Relaxed point defects in Li2SiS2Te (Cmc21)

Each is one defect in a periodic cell, named by the atoms that it adds and removes. Nearby atoms may have rearranged, and its site needn't be the most stable one. Unless it was free, the lattice is the bulk crystal's, which may come from another functional.

S in place of one Li atom (Li15S17Si8Te8, charge +3), loosely relaxed in r2SCAN:
48
Lattice="0 7.0531 -6.6254 0 7.0531 6.6254 11.6728 0 0" pbc="T T T"
Te 0.038 4.628 -4.282
Te 5.801 8.181 -4.118
S 9.859 8.393 -4.138
S 1.843 8.548 -4.126
S 7.677 4.844 -4.01
S 4.093 4.771 -3.944
Si 11.544 9.434 -3.584
Si 5.882 5.712 -3.421
Li 2.24 6.063 -3.204
Li 9.535 6.125 -3.152
Li 8.007 9.645 -3.011
Li 3.811 9.777 -2.975
Te 0.019 9.318 -1.039
Te 0.002 2.4 -0.857
Te 5.937 5.891 -0.863
Te 5.662 12.948 -0.867
S 9.892 5.441 -0.805
S 1.816 5.849 -0.793
S 1.741 12.646 -0.752
S 7.368 2.296 -0.71
S 4.086 9.275 -0.668
S 9.816 12.724 -0.705
S 7.684 9.262 -0.648
S 3.884 2.397 -0.443
Si 11.601 11.781 -0.232
Si 0.107 4.908 -0.132
Si 5.881 8.346 -0.134
Si 5.789 1.172 0.004
Li 9.222 0.803 0.201
Li 7.916 11.495 0.242
S 2.238 1.306 0.295
Li 3.7 4.834 0.282
Li 9.389 7.805 0.274
Li 2.272 8.016 0.259
Li 3.592 11.438 0.339
Li 7.968 4.399 0.389
Te 0.076 4.815 2.408
Te 5.88 8.224 2.447
S 4.093 4.832 2.607
S 7.66 4.826 2.721
S 1.87 8.28 2.656
S 9.925 8.343 2.729
Si 0.087 9.244 3.03
Si 5.866 5.788 3.16
Li 3.693 9.619 3.48
Li 7.993 9.686 3.517
Li 2.305 6.074 3.592
Li 9.491 6.101 3.586

S in place of one Li atom (Li15S17Si8Te8, charge -1), loosely relaxed in r2SCAN:
48
Lattice="0 7.0531 -6.6254 0 7.0531 6.6254 11.6728 0 0" pbc="T T T"
Te 11.557 4.701 -4.154
Te 5.784 8.226 -4.201
S 9.825 8.388 -4.052
S 7.562 4.845 -3.952
S 3.986 4.859 -3.973
S 1.736 8.418 -3.939
Si 5.769 5.802 -3.446
Si 11.62 9.287 -3.439
Li 2.102 6.184 -3.096
Li 9.406 6.187 -3.065
Li 7.967 9.625 -3.074
Li 3.582 9.705 -3.032
S 1.664 11.842 -0.97
Te 5.75 5.984 -0.862
Te 6.04 13.076 -0.897
Te 0.29 2.426 -0.83
Te 11.369 9.216 -0.842
S 4.224 2.391 -0.735
S 9.811 5.73 -0.692
S 1.733 5.862 -0.671
S 7.644 9.299 -0.654
S 7.79 2.275 -0.617
S 4.077 9.445 -0.639
S 9.857 12.808 -0.644
Si 5.936 1.413 -0.165
Si 11.635 4.849 -0.146
Si 5.813 8.425 -0.147
Si 11.439 11.594 -0.073
Li 2.112 8.158 0.126
Li 9.733 1.019 0.186
Li 7.94 4.508 0.226
Li 3.767 11.927 0.247
Li 3.569 4.505 0.274
Li 8.005 11.53 0.301
Li 9.311 7.86 0.418
Te 0.036 4.698 2.445
Te 5.851 8.215 2.441
S 1.78 8.486 2.505
S 7.649 4.827 2.611
S 4.059 4.88 2.662
S 9.879 8.366 2.76
Si 5.871 5.776 3.177
Si 0.013 9.329 3.24
Li 9.537 6.071 3.581
Li 2.322 6.372 3.564
Li 3.662 9.656 3.555
Li 8.007 9.676 3.627
S 2.36 6.703 5.926

S in place of one Li atom (Li15S17Si8Te8, charge +2, atomic moments summing to 0.6 μB), loosely relaxed in r2SCAN:
48
Lattice="0 7.0531 -6.6254 0 7.0531 6.6254 11.6728 0 0" pbc="T T T"
Te 11.614 4.617 -4.181
Te 5.707 8.235 -4.184
S 4.009 4.862 -3.993
S 7.607 4.881 -4.042
S 9.767 8.364 -4.035
S 1.708 8.377 -3.781
Si 5.812 5.772 -3.485
Si 11.537 9.275 -3.45
Li 2.117 6.072 -3.144
Li 9.469 6.105 -3.072
Li 7.922 9.649 -3.046
Li 3.603 9.746 -3.041
Te 0.324 2.277 -0.862
Te 5.942 5.952 -0.904
Te 11.463 9.309 -0.863
Te 5.581 13.054 -0.895
S 4.173 2.575 -0.801
S 1.648 12.526 -0.751
S 7.621 2.255 -0.714
S 9.941 5.405 -0.735
S 1.835 5.771 -0.719
S 4.078 9.319 -0.699
S 7.686 9.28 -0.661
S 9.743 12.697 -0.661
S 2.551 1.25 -0.445
Si 5.865 8.389 -0.155
Si 5.891 1.304 -0.095
Si 11.516 11.756 -0.124
Si 0.133 4.818 -0.041
Li 2.23 7.999 0.157
Li 7.801 11.53 0.216
Li 9.38 0.776 0.283
Li 3.74 4.774 0.3
Li 3.536 11.468 0.316
Li 8.001 4.39 0.368
Li 9.29 7.691 0.381
Te 5.915 8.216 2.423
Te 0.063 4.675 2.503
S 1.871 8.308 2.521
S 4.036 4.87 2.628
S 7.635 4.848 2.702
S 9.932 8.318 2.742
Si 5.831 5.792 3.145
Si 0.099 9.226 3.062
Li 3.731 9.658 3.327
Li 8.04 9.719 3.503
Li 9.526 6.068 3.601
Li 2.238 6.154 3.638

S in place of one Si atom (Li16S17Si7Te8, charge +2), loosely relaxed in r2SCAN:
48
Lattice="0 7.0531 -6.6254 0 7.0531 6.6254 11.6728 0 0" pbc="T T T"
Te 5.849 8.176 -4.257
Te 0.001 4.568 -4.205
S 4.041 4.799 -4.011
S 7.627 4.79 -4.011
S 1.691 8.409 -3.913
S 9.95 8.432 -3.916
Si 5.837 5.734 -3.49
S 11.664 9.343 -3.395
Li 9.465 5.993 -3.055
Li 2.201 5.986 -3.044
Li 3.805 9.707 -3.047
Li 7.874 9.72 -3.034
Te 5.839 12.972 -0.952
Te -0.001 2.342 -0.877
Te 5.84 5.93 -0.931
S 4.049 2.257 -0.715
S 7.626 2.264 -0.712
S 1.791 5.752 -0.67
S 9.883 5.753 -0.68
S 4.037 9.315 -0.701
S 7.627 9.324 -0.695
Te 11.67 9.499 -0.727
S 1.819 12.879 -0.61
S 9.863 12.882 -0.624
Si 11.671 4.794 -0.251
Si 5.839 1.303 -0.212
Si 5.834 8.369 -0.189
Si 0.002 11.996 -0.16
Li 2.214 1.023 0.176
Li 9.458 1.021 0.179
Li 3.726 4.478 0.197
Li 7.955 4.481 0.202
Li 3.714 11.536 0.243
Li 7.971 11.542 0.245
Li 2.311 7.951 0.272
Li 9.361 7.955 0.263
Te 0.017 4.724 2.428
Te 5.835 8.209 2.378
S 4.05 4.813 2.577
S 7.63 4.815 2.58
S 1.775 8.221 2.638
S 9.88 8.239 2.629
Si 5.839 5.762 3.105
Si 11.666 9.156 3.166
Li 3.675 9.603 3.517
Li 7.995 9.602 3.524
Li 9.364 6.095 3.64
Li 2.334 6.092 3.663

S in place of one Si atom (Li16S17Si7Te8, charge +1, atomic moments summing to 0.6 μB), loosely relaxed in r2SCAN:
48
Lattice="0 7.0531 -6.6254 0 7.0531 6.6254 11.6728 0 0" pbc="T T T"
Te -0.001 4.639 -4.155
Te 5.837 8.179 -4.233
S 4.041 4.802 -4.011
S 7.633 4.8 -4.008
S 1.708 8.351 -4.04
S 9.95 8.362 -4.045
Si 5.837 5.731 -3.487
S 11.669 9.277 -3.477
Li 2.187 6.025 -3.06
Li 9.485 6.031 -3.063
Li 3.713 9.663 -3.067
Li 7.958 9.668 -3.061
Te 0 2.414 -0.853
Te 5.838 5.921 -0.92
Te 5.839 12.98 -0.933
S 4.042 2.263 -0.693
S 7.628 2.266 -0.691
S 1.811 5.815 -0.698
S 9.865 5.815 -0.7
S 4.041 9.31 -0.703
S 7.629 9.315 -0.698
Te 0.001 9.407 -0.575
S 1.797 12.805 -0.635
S 9.88 12.804 -0.644
Si 5.836 1.314 -0.191
Si 0.002 4.889 -0.229
Si 5.836 8.368 -0.19
Si 0.001 11.891 -0.1
Li 2.174 0.969 0.119
Li 9.497 0.967 0.114
Li 3.681 4.501 0.21
Li 7.998 4.502 0.213
Li 3.696 11.534 0.234
Li 7.984 11.538 0.237
Li 2.275 7.994 0.31
Li 9.399 7.995 0.307
Te 0.012 4.76 2.345
Te 5.833 8.192 2.384
S 4.044 4.806 2.599
S 7.633 4.807 2.601
S 1.781 8.284 2.694
S 9.881 8.291 2.691
Si 5.839 5.747 3.12
Si 11.669 9.241 3.201
Li 3.677 9.615 3.539
Li 7.99 9.616 3.542
Li 2.247 6.07 3.626
Li 9.444 6.068 3.611

Te in place of one Li atom (Li15S16Si8Te9, charge +1), loosely relaxed in r2SCAN:
48
Lattice="0 7.0531 -6.6254 0 7.0531 6.6254 11.6728 0 0" pbc="T T T"
Te 2.472 7.552 -5.997
Te 0.007 4.753 -4.329
Te 5.896 8.149 -4.126
S 9.948 8.305 -4.142
S 7.632 4.785 -3.982
S 4.058 4.717 -3.857
S 1.896 8.432 -3.652
Si 11.613 9.346 -3.486
Si 5.85 5.691 -3.393
Li 9.473 6.117 -3.122
Li 8.097 9.593 -3.076
Li 2.211 6.02 -2.991
Li 3.863 9.768 -2.939
Te 11.647 2.556 -1.047
S 1.877 12.403 -0.973
Te 11.481 9.39 -0.932
Te 5.838 12.936 -0.872
Te 5.814 5.902 -0.833
S 9.925 12.903 -0.789
S 7.548 2.299 -0.672
S 1.719 5.896 -0.672
S 9.779 5.868 -0.726
S 7.574 9.339 -0.692
S 4.026 9.301 -0.607
S 3.976 2.156 -0.513
Si 11.58 4.94 -0.255
Si 11.631 11.832 -0.276
Si 5.82 8.367 -0.117
Si 5.902 1.211 -0.037
Li 9.559 1.055 0.083
Li 2.077 8.115 0.202
Li 8.069 11.583 0.234
Li 8.001 4.525 0.274
Li 3.547 4.604 0.256
Li 9.341 8.027 0.251
Li 3.729 11.468 0.388
Te 11.661 4.685 2.327
Te 5.868 8.205 2.466
S 4.082 4.834 2.606
S 1.766 8.383 2.579
S 9.86 8.404 2.565
S 7.658 4.794 2.663
Si 11.649 9.356 3.058
Si 5.876 5.758 3.151
Li 2.159 6.124 3.356
Li 9.521 6.147 3.461
Li 3.613 9.529 3.595
Li 8.028 9.633 3.568

Te in place of one Li atom (Li15S16Si8Te9, charge +3), relaxed in r2SCAN:
48
Lattice="0 7.0531 -6.6254 0 7.0531 6.6254 11.6728 0 0" pbc="T T T"
Te 5.565 8.199 -4.314
Te 11.641 4.592 -4.136
S 7.598 4.901 -4.114
S 3.994 4.827 -3.975
S 9.786 8.307 -3.978
S 1.732 8.378 -3.814
Si 5.808 5.747 -3.5
Si 11.484 9.325 -3.414
Li 7.907 9.638 -3.053
Li 2.141 5.992 -3.004
Li 9.437 6.063 -3.025
Li 3.626 9.843 -2.943
Te 5.961 5.953 -0.942
Te 0.037 9.359 -0.86
Te 5.654 13.074 -0.94
Te 0.145 2.277 -0.785
S 4.248 2.534 -0.797
S 7.779 2.228 -0.711
S 9.931 5.514 -0.695
S 4.125 9.291 -0.695
S 7.741 9.277 -0.696
S 1.738 12.64 -0.67
S 9.814 12.744 -0.665
S 1.828 5.775 -0.641
Si 5.989 1.351 -0.208
Si 5.937 8.378 -0.181
Si 11.534 11.777 -0.072
Si 0.096 4.823 -0.037
Li 3.794 4.748 0.229
Li 7.853 11.524 0.152
Li 9.502 0.812 0.303
Li 8.019 4.418 0.333
Li 9.473 7.84 0.29
Li 2.332 7.976 0.285
Li 3.662 11.388 0.347
Te 2.572 0.919 0.385
Te 5.952 8.197 2.384
Te 0.003 4.68 2.513
S 4.039 4.854 2.573
S 7.614 4.796 2.681
S 1.923 8.273 2.669
S 9.97 8.3 2.73
Si 5.833 5.78 3.113
Si 0.123 9.182 3.119
Li 3.781 9.619 3.379
Li 2.216 6.052 3.545
Li 8.092 9.732 3.483
Li 9.454 6.078 3.592

Te in place of one Li atom (Li15S16Si8Te9, charge -1), relaxed in r2SCAN:
48
Lattice="0 7.0531 -6.6254 0 7.0531 6.6254 11.6728 0 0" pbc="T T T"
Te 11.624 4.702 -4.176
Te 5.778 8.167 -4.155
S 9.827 8.377 -4.04
S 4.022 4.763 -3.927
S 7.603 4.81 -3.928
S 1.731 8.457 -3.896
Si 5.794 5.732 -3.415
Si 11.601 9.305 -3.413
Li 2.147 6.188 -3.103
Li 9.448 6.173 -3.078
Li 7.963 9.58 -3.053
Li 3.567 9.714 -2.982
S 1.796 11.837 -0.974
Te 6.246 13.04 -0.894
Te 0.295 2.513 -0.839
Te 5.758 5.933 -0.832
Te 11.308 9.238 -0.822
S 4.331 2.398 -0.674
S 9.774 5.817 -0.689
S 1.715 5.911 -0.666
S 7.861 2.282 -0.558
S 7.625 9.284 -0.633
S 4.072 9.364 -0.62
S 9.983 12.832 -0.638
Si 11.595 4.921 -0.164
Si 6.048 1.36 -0.093
Si 5.821 8.373 -0.112
Si 11.581 11.613 -0.101
Li 2.04 8.185 0.11
Li 9.823 1.015 0.202
Li 7.97 4.527 0.249
Li 3.512 4.542 0.315
Li 8.187 11.484 0.345
Li 3.96 11.691 0.274
Li 9.287 7.898 0.467
Te 11.646 4.714 2.432
Te 5.862 8.175 2.47
S 1.734 8.431 2.486
S 7.661 4.777 2.622
S 4.08 4.845 2.69
S 9.857 8.388 2.792
Si 5.895 5.739 3.2
Si 0.011 9.335 3.232
Li 2.236 6.243 3.5
Li 9.5 6.084 3.619
Li 3.621 9.521 3.599
Li 7.998 9.661 3.676
Te 2.705 7.087 6.06

Te in place of one Li atom (Li15S16Si8Te9, charge +2, atomic moments summing to 0.6 μB), loosely relaxed in r2SCAN:
48
Lattice="0 7.0531 -6.6254 0 7.0531 6.6254 11.6728 0 0" pbc="T T T"
Te 11.638 4.649 -4.203
Te 5.833 8.206 -4.207
S 4.033 4.826 -3.965
S 7.615 4.82 -4.041
S 9.864 8.293 -4.016
S 1.808 8.334 -3.786
Si 5.845 5.746 -3.463
Si 11.564 9.31 -3.445
Li 8.004 9.625 -3.056
Li 2.168 5.974 -2.996
Li 9.441 6.073 -3.045
Li 3.772 9.73 -2.995
Te 11.626 2.393 -0.9
Te 5.903 5.916 -0.897
Te 0.009 9.347 -0.882
Te 5.734 13.024 -0.904
S 7.735 2.256 -0.703
S 4.208 2.436 -0.681
S 9.87 5.72 -0.679
S 1.787 5.787 -0.651
S 4.084 9.269 -0.673
S 7.68 9.3 -0.685
S 1.785 12.552 -0.738
S 9.85 12.783 -0.706
Si 5.897 8.36 -0.163
Si 5.989 1.318 -0.125
Si 0.003 4.857 -0.131
Si 11.558 11.773 -0.128
Li 7.92 11.542 0.203
Li 9.501 0.875 0.252
Li 8.025 4.471 0.301
Li 3.711 4.683 0.272
Li 2.26 7.988 0.302
Li 9.462 7.953 0.265
Li 3.714 11.398 0.342
Te 2.542 0.767 0.42
Te 0.006 4.666 2.435
Te 5.9 8.213 2.408
S 4.049 4.837 2.627
S 9.928 8.304 2.644
S 7.624 4.8 2.672
S 1.859 8.329 2.684
Si 5.846 5.779 3.134
Si 0.042 9.244 3.122
Li 2.187 6.08 3.498
Li 9.484 6.085 3.542
Li 3.729 9.63 3.476
Li 8.066 9.652 3.506

Te in place of one Si atom (Li16S16Si7Te9, charge +2), loosely relaxed in r2SCAN:
48
Lattice="0 7.0531 -6.6254 0 7.0531 6.6254 11.6728 0 0" pbc="T T T"
Te 5.86 8.136 -4.272
Te 11.671 4.647 -4.146
S 4.048 4.768 -4.02
S 7.621 4.753 -4.017
S 2.03 8.303 -3.998
S 9.607 8.321 -4.003
Si 5.838 5.689 -3.487
Te 11.662 9.299 -3.394
Li 2.253 5.999 -3.06
Li 9.411 6.005 -3.073
Li 3.857 9.73 -3.03
Li 7.823 9.748 -3.013
Te 5.84 12.974 -0.966
Te 5.84 5.934 -0.929
Te 11.671 2.396 -0.844
S 4.048 2.255 -0.72
S 7.624 2.263 -0.722
S 1.804 5.795 -0.696
S 9.871 5.793 -0.709
S 4.04 9.318 -0.694
S 7.627 9.324 -0.686
Te 11.67 9.432 -0.595
S 1.808 12.809 -0.635
S 9.87 12.813 -0.643
Si 0 4.872 -0.259
Si 5.839 1.305 -0.241
Si 5.834 8.376 -0.185
Si 0.001 11.96 -0.084
Li 2.232 0.961 0.149
Li 9.436 0.963 0.148
Li 3.706 4.483 0.19
Li 7.972 4.485 0.192
Li 3.719 11.534 0.238
Li 7.963 11.538 0.243
Li 2.341 7.949 0.314
Li 9.329 7.947 0.306
Te 0.008 4.889 2.39
Te 5.837 8.203 2.382
S 4.042 4.822 2.568
S 7.633 4.825 2.569
S 1.778 8.278 2.668
S 9.893 8.283 2.656
Si 5.837 5.761 3.089
Si -0.001 9.222 3.202
Li 3.692 9.601 3.525
Li 7.991 9.594 3.529
Li 9.35 6.124 3.645
Li 2.335 6.122 3.658

Te in place of one Si atom (Li16S16Si7Te9, charge +1, atomic moments summing to 0.6 μB), loosely relaxed in r2SCAN:
48
Lattice="0 7.0531 -6.6254 0 7.0531 6.6254 11.6728 0 0" pbc="T T T"
Te 5.838 8.139 -4.262
Te 0 4.693 -4.129
S 2.062 8.227 -4.064
S 9.591 8.234 -4.068
S 7.614 4.748 -4.022
S 4.057 4.755 -4.026
Si 5.837 5.699 -3.497
Te 11.667 9.25 -3.426
Li 2.257 6.005 -3.075
Li 9.413 6.008 -3.08
Li 3.798 9.671 -3.062
Li 7.874 9.679 -3.054
Te 5.838 12.982 -0.95
Te 5.84 5.924 -0.931
Te -0.001 2.449 -0.824
S 4.048 2.265 -0.712
S 7.622 2.268 -0.713
S 1.817 5.834 -0.717
S 9.861 5.834 -0.72
S 4.042 9.311 -0.7
S 7.628 9.317 -0.694
S 1.798 12.783 -0.652
S 9.879 12.783 -0.659
Te 0 9.396 -0.516
Si 5.836 1.316 -0.215
Si 0.002 4.937 -0.218
Si 5.836 8.371 -0.194
Si 0.002 11.906 -0.071
Li 2.218 0.941 0.132
Li 9.451 0.94 0.129
Li 3.674 4.498 0.199
Li 8.006 4.497 0.201
Li 3.702 11.532 0.229
Li 7.977 11.537 0.234
Li 2.303 7.98 0.339
Li 9.369 7.98 0.335
Te 0.007 4.973 2.355
Te 5.836 8.189 2.38
S 4.041 4.81 2.588
S 7.634 4.81 2.589
S 1.787 8.329 2.711
S 9.883 8.333 2.707
Si 5.838 5.747 3.103
Si 11.672 9.28 3.228
Li 3.698 9.608 3.541
Li 7.977 9.605 3.544
Li 2.281 6.115 3.629
Li 9.404 6.114 3.619

Li in place of one S atom (Li17S15Si8Te8, charge +1), loosely relaxed in r2SCAN:
48
Lattice="0 7.0531 -6.6254 0 7.0531 6.6254 11.6728 0 0" pbc="T T T"
Li 2.139 7.468 -5.22
Te 11.605 4.712 -4.176
Te 5.707 8.246 -4.177
S 7.554 4.831 -3.968
S 3.97 4.926 -4.019
S 9.842 8.267 -3.918
Si 0.154 8.988 -3.625
Si 5.797 5.807 -3.428
Li 8.019 9.615 -3.05
Li 9.407 6.105 -2.973
Li 3.82 9.806 -2.844
Li 2.138 5.452 -2.686
Te 5.817 5.948 -0.863
Te 0.19 9.495 -0.927
Te 5.837 13.02 -0.856
Te 11.53 2.466 -0.806
S 7.658 9.341 -0.656
S 9.893 12.846 -0.664
S 3.997 2.329 -0.637
S 7.594 2.293 -0.621
S 9.849 5.847 -0.586
S 4.062 9.312 -0.555
S 1.758 5.856 -0.46
S 1.811 12.972 -0.542
Si 5.799 1.359 -0.137
Si 5.891 8.388 -0.109
Si 0.003 11.903 -0.147
Si 11.614 4.91 0
Li 9.633 8.137 0.213
Li 3.698 11.578 0.22
Li 7.996 4.537 0.301
Li 3.655 4.555 0.338
Li 8.017 11.572 0.273
Li 9.394 0.92 0.357
Li 2.201 8.082 0.436
Te 11.588 4.532 2.495
Te 5.913 8.205 2.454
S 9.911 8.328 2.645
S 7.584 4.792 2.686
S 4.007 4.86 2.703
S 1.823 8.387 2.858
Si 5.828 5.776 3.202
Si 11.628 9.323 3.245
Li 2.027 5.96 3.509
Li 3.847 9.714 3.49
Li 9.47 6.077 3.578
Li 8.053 9.646 3.61
Li 2.122 8.155 5.231

Li in place of one S atom (Li17S15Si8Te8, charge +3), loosely relaxed in r2SCAN:
48
Lattice="0 7.0531 -6.6254 0 7.0531 6.6254 11.6728 0 0" pbc="T T T"
Te 5.511 8.115 -4.258
Te 11.596 4.645 -4.2
S 4.078 4.606 -4.094
S 7.626 4.835 -4.064
S 9.902 8.173 -4.113
Si 5.791 5.647 -3.531
Li 7.871 9.294 -3.339
Li 3.349 9.56 -3.162
Si 10.979 9.633 -3.241
Li 9.414 5.978 -2.969
Li 2.247 5.469 -2.934
Li 5.725 10.409 -2.211
Te 5.735 5.838 -0.956
Te 11.536 2.368 -0.926
S 7.477 9.292 -0.882
Te 11.51 9.404 -0.872
Te 5.768 13.064 -0.943
S 3.976 9.275 -0.825
S 3.942 2.343 -0.725
S 7.515 2.309 -0.675
S 1.76 12.711 -0.693
S 9.821 12.807 -0.712
S 1.683 5.777 -0.646
S 9.75 5.751 -0.606
Li 2.128 0.908 -0.342
Si 5.748 8.257 -0.261
Si 5.718 1.39 -0.193
Si 11.553 4.805 -0.245
Si 11.596 11.908 -0.132
Li 9.335 0.938 0.065
Li 3.648 11.502 0.195
Li 7.937 11.533 0.187
Li 3.583 4.512 0.276
Li 7.885 4.471 0.312
Li 2.166 7.975 0.267
Li 9.281 7.987 0.268
Te 5.831 8.172 2.3
Te 0.205 4.573 2.359
S 1.713 8.289 2.623
S 9.792 8.298 2.604
S 4.082 4.719 2.684
S 7.59 4.667 2.742
Si 5.852 5.786 3.108
Si 11.581 9.226 3.126
Li 9.484 6.077 3.538
Li 3.655 9.498 3.495
Li 2.292 6.125 3.617
Li 7.984 9.67 3.553

Li in place of one S atom (Li17S15Si8Te8, charge -1), loosely relaxed in r2SCAN:
48
Lattice="0 7.0531 -6.6254 0 7.0531 6.6254 11.6728 0 0" pbc="T T T"
Si 0.218 8.837 -4.367
Te 11.583 4.784 -4.283
Te 5.865 8.146 -4.192
S 9.804 8.25 -4.11
S 4.127 4.664 -4.017
S 7.672 4.795 -3.972
Si 5.869 5.687 -3.461
Li 9.545 6.141 -3.052
Li 8.269 9.663 -3.015
Li 4.289 9.959 -2.872
Li 2.116 4.951 -2.816
Li 1.632 7.955 -2.239
Te 11.525 9.663 -1.03
Te 5.84 5.902 -0.888
Te 5.827 13.025 -0.88
S 9.851 12.976 -0.826
Te 0.037 2.311 -0.663
S 7.526 2.344 -0.715
S 1.742 5.913 -0.691
S 3.835 9.177 -0.694
S 7.446 9.405 -0.714
S 1.821 12.919 -0.715
S 9.879 5.786 -0.649
S 3.953 2.286 -0.538
Si 5.727 8.356 -0.179
Si 11.639 11.999 -0.24
Si 5.786 1.363 -0.133
Si 11.653 4.816 -0.069
Li 9.381 0.984 0.213
Li 9.559 8.138 0.172
Li 3.539 11.518 0.209
Li 8.113 11.65 0.229
Li 8.063 4.513 0.297
Li 3.606 4.607 0.282
Li 2.11 0.925 0.365
Li 1.75 8.195 0.468
Te 0.133 4.437 2.416
Te 5.908 8.236 2.399
S 4.046 4.948 2.647
S 9.946 8.365 2.563
S 7.638 4.809 2.669
S 1.793 8.503 2.759
Si 5.881 5.814 3.165
Si 11.618 9.482 3.262
Li 9.669 6.102 3.425
Li 2.047 6.209 3.546
Li 8.137 9.6 3.526
Li 3.78 9.462 3.645

Li in place of one S atom (Li17S15Si8Te8, charge +2, atomic moments summing to 0.5 μB), loosely relaxed in r2SCAN:
48
Lattice="0 7.0531 -6.6254 0 7.0531 6.6254 11.6728 0 0" pbc="T T T"
Li 3.453 6.97 -5.617
Te 5.776 8.227 -4.196
Te 11.659 4.743 -4.131
S 4.012 4.953 -4.077
S 7.607 4.823 -3.991
S 9.699 8.322 -3.894
Si 5.861 5.79 -3.435
Si 11.437 9.332 -3.361
Li 9.426 6.092 -2.976
Li 7.922 9.719 -3.01
Li 4.002 9.848 -2.859
Li 2.195 5.686 -2.74
Te 5.82 5.889 -0.875
Te 5.868 13.005 -0.864
Te 11.468 2.478 -0.772
Te 0.005 9.493 -0.805
S 7.593 2.319 -0.672
S 7.523 9.354 -0.668
S 3.975 2.217 -0.599
S 9.835 5.889 -0.605
S 3.929 9.159 -0.63
S 1.888 12.843 -0.594
S 9.941 12.911 -0.626
S 1.755 5.806 -0.461
Si 5.843 1.347 -0.168
Si 5.792 8.333 -0.127
Si 0.028 11.948 -0.08
Si 11.582 4.914 -0.047
Li 3.725 11.363 0.179
Li 3.646 4.48 0.306
Li 8.008 4.549 0.295
Li 9.423 8.116 0.274
Li 8.067 11.564 0.261
Li 9.364 0.969 0.35
Li 2.099 8.004 0.484
Te 5.838 8.231 2.441
Te 11.546 4.698 2.517
S 9.868 8.379 2.649
S 4.024 4.859 2.658
S 7.602 4.863 2.675
S 1.765 8.378 2.909
Si 5.816 5.803 3.178
Si 11.589 9.352 3.28
Li 2.092 5.954 3.531
Li 3.751 9.718 3.53
Li 9.397 6.2 3.648
Li 8.008 9.656 3.569
Li 2.003 8.101 5.336

Li in place of one Te atom (Li17S16Si8Te7, charge +1), relaxed in r2SCAN:
48
Lattice="0 7.0531 -6.6254 0 7.0531 6.6254 11.6728 0 0" pbc="T T T"
Si 0.012 9.286 -4.52
Te 5.853 8.204 -4.223
Te 0.013 4.511 -4.108
S 4.067 4.804 -4.031
S 7.611 4.79 -4.029
S 1.743 8.342 -3.84
S 9.955 8.342 -3.826
Si 5.842 5.76 -3.496
Li 9.493 5.927 -3.165
Li 2.193 5.944 -3.15
Li 3.708 9.713 -3.121
Li 7.995 9.72 -3.109
Li 11.668 7.609 -1.999
Te 5.843 6.017 -0.924
Te 5.836 13.095 -0.937
S 1.732 6.085 -0.71
S 9.943 6.084 -0.713
S 4.036 9.387 -0.722
S 7.654 9.39 -0.715
S 4.027 2.357 -0.644
S 7.644 2.362 -0.647
Te 11.661 2.558 -0.581
S 1.728 12.85 -0.532
S 9.946 12.872 -0.52
Si 11.666 11.565 -0.381
Si 5.837 1.426 -0.167
Si 5.845 8.468 -0.207
Si 0.001 5.082 -0.047
Li 3.658 4.641 0.178
Li 8.026 4.643 0.183
Li 3.662 11.63 0.193
Li 8.014 11.638 0.195
Li 2.374 0.874 0.375
Li 9.284 0.887 0.4
Li 2.515 8.007 0.575
Li 9.189 8.021 0.562
Te 5.841 8.247 2.375
Te 0.004 4.737 2.493
S 4.042 4.887 2.578
S 7.647 4.889 2.586
S 1.808 8.242 2.871
S 9.885 8.245 2.857
Si 5.843 5.809 3.114
Si 0.011 9.21 3.193
Li 3.687 9.663 3.593
Li 8 9.653 3.594
Li 2.275 6.035 3.804
Li 9.407 6.052 3.813

Li in place of one Te atom (Li17S16Si8Te7, charge +3), loosely relaxed in r2SCAN:
48
Lattice="0 7.0531 -6.6254 0 7.0531 6.6254 11.6728 0 0" pbc="T T T"
Te 5.878 8.181 -4.275
S 4.084 4.8 -4.086
S 7.639 4.792 -4.059
Te 0.024 4.681 -3.893
S 10.002 8.346 -3.899
S 1.789 8.363 -3.887
Si 5.859 5.75 -3.526
Li 3.788 9.746 -3.182
Li 7.989 9.731 -3.19
Li 2.402 6.041 -3.046
Li 9.322 6.047 -3.027
Li 0.024 7.489 -2.06
Te 5.849 5.957 -0.963
S 4.009 9.291 -0.801
S 7.632 9.342 -0.82
S 3.947 2.296 -0.671
S 7.583 2.343 -0.696
S 1.751 6.048 -0.694
S 9.951 6.189 -0.671
Te 11.395 2.669 -0.643
S 1.773 12.656 -0.562
S 9.861 12.727 -0.537
Si 5.836 8.408 -0.288
Si 5.783 1.411 -0.214
Si 11.654 5.154 -0.033
Li 3.674 4.569 0.155
Li 8.034 4.615 0.155
Li 3.849 11.448 0.207
Li 7.812 11.487 0.222
Si 11.651 12.303 0.285
Li 2.664 0.673 0.527
Li 8.914 0.772 0.552
Li 2.671 7.878 0.627
Li 9.001 7.999 0.624
Si 0.061 2.223 2.045
Te 5.883 8.242 2.298
Te 0.007 4.716 2.47
S 4.036 4.917 2.528
S 7.662 4.899 2.547
S 9.919 8.336 2.836
S 1.865 8.344 2.875
Si 5.852 5.818 3.06
Si 0.053 9.196 3.288
Li 3.801 9.69 3.583
Li 7.967 9.671 3.583
Li 2.267 6.08 3.671
Li 9.433 6.086 3.666
Te 5.822 6.032 5.638
